Relaxed structures from a DFT study of gaseous BMeBr2; name: dibromo(methyl)borane

They can include metastable forms and fragments. An ion may have rearranged or come apart. Learned potentials proposed many of the starting structures.

The cation of BMeBr2 (1 B, 2 Br, 1 C and 3 H atoms, charge +1, doublet), relaxed in ωB97X-D3(BJ):
7
pbc="F F F"
B -0.028 0.528 0.392
C 0.056 -0.651 -0.56
H -0.641 -0.561 -1.395
H 1.071 -0.815 -0.928
H -0.233 -1.549 0.009
Br 1.233 1.325 1.608
Br -1.457 1.724 0.874

The anion of BMeBr2 (1 B, 2 Br, 1 C and 3 H atoms, charge -1, doublet), relaxed in ωB97X-D3(BJ):
7
pbc="F F F"
B 0.782 -0.142 -0.395
C -0.359 0.249 0.643
H -0.27 -0.339 1.563
H -1.364 0.066 0.231
H -0.301 1.31 0.908
Br 0.727 0.988 -2.095
Br 0.784 -2.132 -0.855
